Relaxed structures: CsLiCd3O4

Films of CsLiCd3O4 with (010) faces were cut to different thicknesses. Each has the bulk's composition, and bare surfaces. Indices refer to the conventional cell of the ordered crystal (Cm). The in-plane lattice was held at the bulk's, and all atoms relaxed.

CsLiCd3O4 (Cm), relaxed in PBEsol (our DFT code):
{"group": "Cm", "cell": {"a": 12.085, "b": 3.749, "c": 8.547, "beta": 133.04}, "sites": [["Cd", "2a", 0.1291, 0.5, 0.7786], ["Cd", "2a", 0.2954, 0.5, 0.4564], ["Cd", "2a", 0.3804, 0, 0.2202], ["Cs", "2a", 0.4988, 0.5, 0.9951], ["Li", "2a", 0.1991, 0, 0.5966], ["O", "2a", 0.1219, 0.5, 0.4795], ["O", "2a", 0.2528, 0, 0.8703], ["O", "2a", 0.2617, 0.5, 0.1746], ["O", "2a", 0.3955, 0, 0.6379]]}

CsLiCd3O4 (Cm), relaxed in LDA (SIESTA):
{"group": "Cm", "cell": {"a": 11.945, "b": 3.706, "c": 8.444, "beta": 132.9}, "sites": [["Cd", "2a", 0.1293, 0.5, 0.78], ["Cd", "2a", 0.2942, 0.5, 0.4534], ["Cd", "2a", 0.3816, 0, 0.2218], ["Cs", "2a", 0.4978, 0.5, 0.994], ["Li", "2a", 0.2002, 0, 0.5976], ["O", "2a", 0.123, 0.5, 0.4833], ["O", "2a", 0.2562, 0, 0.8728], ["O", "2a", 0.2575, 0.5, 0.1678], ["O", "2a", 0.3947, 0, 0.6385]]}

The (010) surface of CsLiCd3O4 (Cm), 3.7 Å film, relaxed in PBEsol (our DFT code):
18
Lattice="8.8376 0.0001 0 -0.2894 8.5429 0 0 0 14.8746" pbc="T T F"
Cs 6.147 2.437 4.943
O 6.605 0.005 6.47
O 5.624 4.713 6.546
Cd 6.667 6.48 6.595
O 7.808 2.781 7.234
O -0.084 6.535 7.175
Li 1.499 7.526 7.178
Cd 0.095 4.475 7.398
Cd 3.751 4.984 7.387
Cd 4.658 0.203 7.476
Cd 8.314 0.713 7.488
O 3.244 7.053 7.641
O 4.479 2.264 7.7
Li 6.062 3.254 7.697
O 1.35 0.442 8.329
Cd 2.393 2.208 8.28
O 2.041 4.276 8.405
Cs 1.584 6.708 9.932

The (010) surface of CsLiCd3O4 (Cm), 3.7 Å film, relaxed in r2SCAN (our DFT code):
18
Lattice="8.8954 0.0253 0 -0.2669 8.5426 0 0 0 14.8746" pbc="T T F"
Cs 6.328 2.462 4.893
O 6.61 0.07 6.509
O 5.735 4.699 6.562
Cd 6.63 6.544 6.581
O -0.133 6.593 7.153
Li 1.546 7.465 7.182
O 7.922 2.767 7.339
Cd 0.024 4.531 7.421
Cd 3.814 4.915 7.366
Cd 4.605 0.272 7.454
Cd 8.395 0.656 7.509
O 3.34 7.026 7.536
O 4.449 2.335 7.721
Li 6.127 3.207 7.693
O 1.421 0.415 8.313
Cd 2.315 2.26 8.294
O 2.029 4.329 8.366
Cs 1.747 6.721 9.982

The (010) surface of CsLiCd3O4 (Cm), 5.6 Å film, relaxed in PBEsol (our DFT code):
27
Lattice="8.8376 0.0001 0 -0.2894 8.5429 0 0 0 16.7493" pbc="T T F"
Cs 4.275 3.975 6.299
O 2.222 1.209 6.471
O 0.748 6.333 6.54
Li 2.031 7.837 6.495
Cd 6.616 1.2 6.623
O 7.588 3.102 6.586
O 6.28 7.69 6.588
Cd 0.812 2.725 6.678
Cd 7.583 5.827 6.738
Cd 3.304 1.318 8.375
O 5.398 1.977 8.375
Li 6.807 3.428 8.375
O 2.088 3.549 8.375
O 6.223 5.242 8.375
Cd 1.701 5.64 8.375
Cd 5.066 7.206 8.375
O 2.958 7.481 8.375
Cs -0.087 8.444 8.375
Cd 7.583 5.827 10.012
Cd 6.616 1.2 10.126
Cd 0.812 2.725 10.071
O 7.588 3.102 10.164
O 0.748 6.333 10.209
O 6.28 7.69 10.161
O 2.222 1.209 10.278
Li 2.031 7.837 10.254
Cs 4.275 3.975 10.45

The (010) surface of CsLiCd3O4 (Cm), 5.6 Å film, relaxed in r2SCAN (our DFT code):
27
Lattice="8.8954 0.0253 0 -0.2669 8.5426 0 0 0 16.7493" pbc="T T F"
Cs 4.306 4.053 6.256
O 2.22 1.2 6.469
O 0.781 6.297 6.528
Li 2.051 7.833 6.485
Cd 6.644 1.23 6.597
O 7.646 3.134 6.584
O 6.365 7.708 6.577
Cd 0.835 2.755 6.66
Cd 7.656 5.813 6.712
Cd 3.325 1.33 8.375
O 5.445 1.971 8.375
Li 6.837 3.444 8.375
O 2.106 3.543 8.375
O 6.298 5.262 8.375
Cd 1.747 5.648 8.375
Cd 5.144 7.226 8.375
O 3.019 7.478 8.375
Cs -0.085 8.453 8.375
Cd 7.656 5.813 10.037
Cd 0.835 2.755 10.09
Cd 6.644 1.23 10.153
O 7.646 3.134 10.165
O 0.781 6.297 10.222
O 6.365 7.708 10.172
O 2.22 1.2 10.281
Li 2.051 7.833 10.264
Cs 4.306 4.053 10.493

The (010) surface of CsLiCd3O4 (Cm), 7.5 Å film, relaxed in PBEsol (our DFT code):
36
Lattice="8.8376 0.0001 0 -0.2894 8.5429 0 0 0 18.6239" pbc="T T F"
Cs 4.269 3.936 6.217
O 2.159 1.159 6.519
O 7.566 3.095 6.521
Li 1.96 7.839 6.509
Cd 6.645 1.204 6.573
O 0.817 6.349 6.55
O 6.303 7.711 6.552
Cd 0.764 2.683 6.728
Cd 7.653 5.899 6.714
O 5.323 1.99 8.259
Li 6.895 3.44 8.317
O 6.349 5.291 8.297
Cd 3.253 1.253 8.376
O 2.018 3.535 8.369
Cd 1.663 5.656 8.399
Cd 5.178 7.225 8.36
O 3.052 7.415 8.466
Cs -0.206 8.461 8.632
Cs 4.357 4.19 9.991
Cd 6.226 1.385 10.225
O 7.615 3.144 10.158
Cd 7.527 5.524 10.248
O 2.075 1.02 10.327
Cd 0.904 2.954 10.264
Li 2.331 7.711 10.307
O 6.292 7.807 10.255
O 0.759 6.261 10.365
Cd 3.378 1.628 11.91
Cd 5.038 6.954 11.896
O 5.38 2.077 12.074
O 2.029 3.44 12.072
Li 6.523 3.567 12.115
O 6.433 5.43 12.104
Cd 2.081 5.476 12.051
O 3.003 7.367 12.103
Cs 8.543 8.208 12.407

The (010) surface of CsLiCd3O4 (Cm), 7.5 Å film, relaxed in LDA (SIESTA):
36
Lattice="8.7557 -0.0079 0 -0.2944 8.4386 0 0 0 18.6239" pbc="T T F"
Cs 4.238 4 6.346
O 7.465 3.141 6.543
Li 1.939 7.689 6.52
O 2.037 1.121 6.57
Cd 6.573 1.215 6.579
O 0.854 6.1 6.552
O 6.307 7.611 6.589
Cd 7.585 5.715 6.72
Cd 0.758 2.758 6.754
O 5.272 1.981 8.254
Li 6.808 3.397 8.35
O 6.25 5.214 8.318
Cd 5.121 7.137 8.348
Cd 3.197 1.273 8.373
O 2.053 3.459 8.41
O 3.005 7.336 8.448
Cd 1.659 5.561 8.455
Cs -0.2 8.343 8.543
Cs 4.325 4.119 10.081
Cd 6.184 1.337 10.169
O 7.53 3.113 10.175
O 6.284 7.674 10.214
O 2.019 0.998 10.306
Cd 0.89 2.921 10.276
Cd 7.428 5.488 10.251
Li 2.283 7.62 10.274
O 0.747 6.204 10.37
Cd 3.354 1.499 11.904
Cd 4.988 6.974 11.87
O 2.077 3.396 12.034
Cd 2.048 5.438 12.045
O 5.379 1.876 12.072
Li 6.464 3.466 12.104
O 6.268 5.336 12.054
O 2.94 7.364 12.081
Cs -0.287 8.223 12.278
